Relaxed point defects in YBi2Cu2O4Se2 (I4/mmm)

Each is one defect in a periodic cell, named by the atoms that it adds and removes. Nearby atoms may have rearranged, and its site needn't be the most stable one. Unless it was free, the lattice is the bulk crystal's, which may come from another functional.

One Cu vacancy (Bi18Cu17O36Se18Y9), relaxed in r2SCAN+rVV10:
98
Lattice="11.5508 0 0 -5.7754 -5.7754 12.285 0 -23.1017 24.57" pbc="T T T"
Y 3.85 -0.001 0
Y 7.701 -0.001 0
Bi 1.913 -1.917 2.493
Bi 5.775 -1.921 2.49
Bi 9.638 -1.917 2.493
Se 0 -3.85 4.646
Se 3.85 -3.85 4.651
Se 7.701 -3.85 4.651
Cu -1.919 -3.85 6.15
Cu 1.919 -3.85 6.15
Cu 5.775 -3.85 6.142
Se 1.918 -5.791 7.619
Se 5.775 -5.776 7.634
Se 9.633 -5.791 7.619
Bi 0 -7.712 9.795
Bi 3.842 -7.713 9.792
Bi 7.709 -7.713 9.792
O 0 -9.626 10.92
O 3.851 -9.626 10.916
O 7.7 -9.626 10.916
O -1.925 -7.702 10.913
O 1.925 -7.702 10.913
O 5.775 -7.703 10.903
O -3.847 -5.773 10.905
O 0 -5.774 10.908
O 3.847 -5.773 10.905
Y -1.928 -9.626 12.299
Y 1.928 -9.626 12.299
Y 5.775 -9.626 12.285
Y 5.775 -5.779 12.271
O 1.922 -11.554 13.665
O 5.775 -11.55 13.654
O 9.628 -11.554 13.665
O 0 -9.626 13.671
O 3.853 -9.626 13.667
O 7.698 -9.626 13.667
O -1.922 -7.698 13.665
O 1.922 -7.698 13.665
O 5.775 -7.701 13.654
Bi 0 -11.555 14.775
Bi 3.862 -11.559 14.778
Bi 7.688 -11.559 14.778
Se 5.775 -13.48 16.911
Se -1.941 -13.483 16.951
Se 1.941 -13.483 16.951
Cu 3.923 -17.254 18.427
Cu 7.628 -17.254 18.427
Cu 0 -13.482 18.42
Cu 3.923 -13.548 18.427
Cu 7.628 -13.548 18.427
Cu -1.932 -11.557 18.427
Cu 1.932 -11.557 18.427
Cu 5.775 -11.574 18.393
Cu -1.949 -15.401 18.462
Cu 1.949 -15.401 18.462
Se 0 -15.401 19.924
Se 3.854 -15.401 19.944
Se 7.697 -15.401 19.944
Bi -1.934 -17.314 22.077
Bi 1.934 -17.314 22.077
Bi 5.775 -17.315 22.08
O 0 -21.177 23.184
O 3.852 -21.177 23.193
O 7.699 -21.177 23.193
O -1.928 -19.254 23.19
O 1.928 -19.254 23.19
O 5.775 -19.252 23.193
O -3.851 -17.324 23.198
O 0 -17.324 23.188
O 3.851 -17.324 23.198
Y -3.85 -19.251 24.57
Y 3.85 -19.251 24.57
Y 0 -19.248 24.556
O 1.923 -23.101 25.942
O 5.775 -23.1 25.947
O 9.628 -23.101 25.942
O 0 -21.177 25.935
O 3.851 -21.177 25.947
O 7.7 -21.177 25.947
O -1.923 -19.252 25.942
O 1.923 -19.252 25.942
O 5.775 -19.253 25.947
Bi -1.914 -21.177 27.06
Bi 1.914 -21.177 27.06
Bi 5.775 -21.177 27.055
Se -3.835 -23.095 29.236
Se 0 -23.098 29.196
Se 3.835 -23.095 29.236
Cu -3.844 -25.02 30.712
Cu 0 -25.003 30.678
Cu 3.844 -25.02 30.712
Cu -5.775 -23.096 30.705
Se -1.918 -25.011 32.189
Se 1.918 -25.011 32.189
Se 5.775 -25.026 32.204
Bi -3.846 -26.952 34.365
Bi 0 -26.952 34.37
Bi 3.846 -26.952 34.365
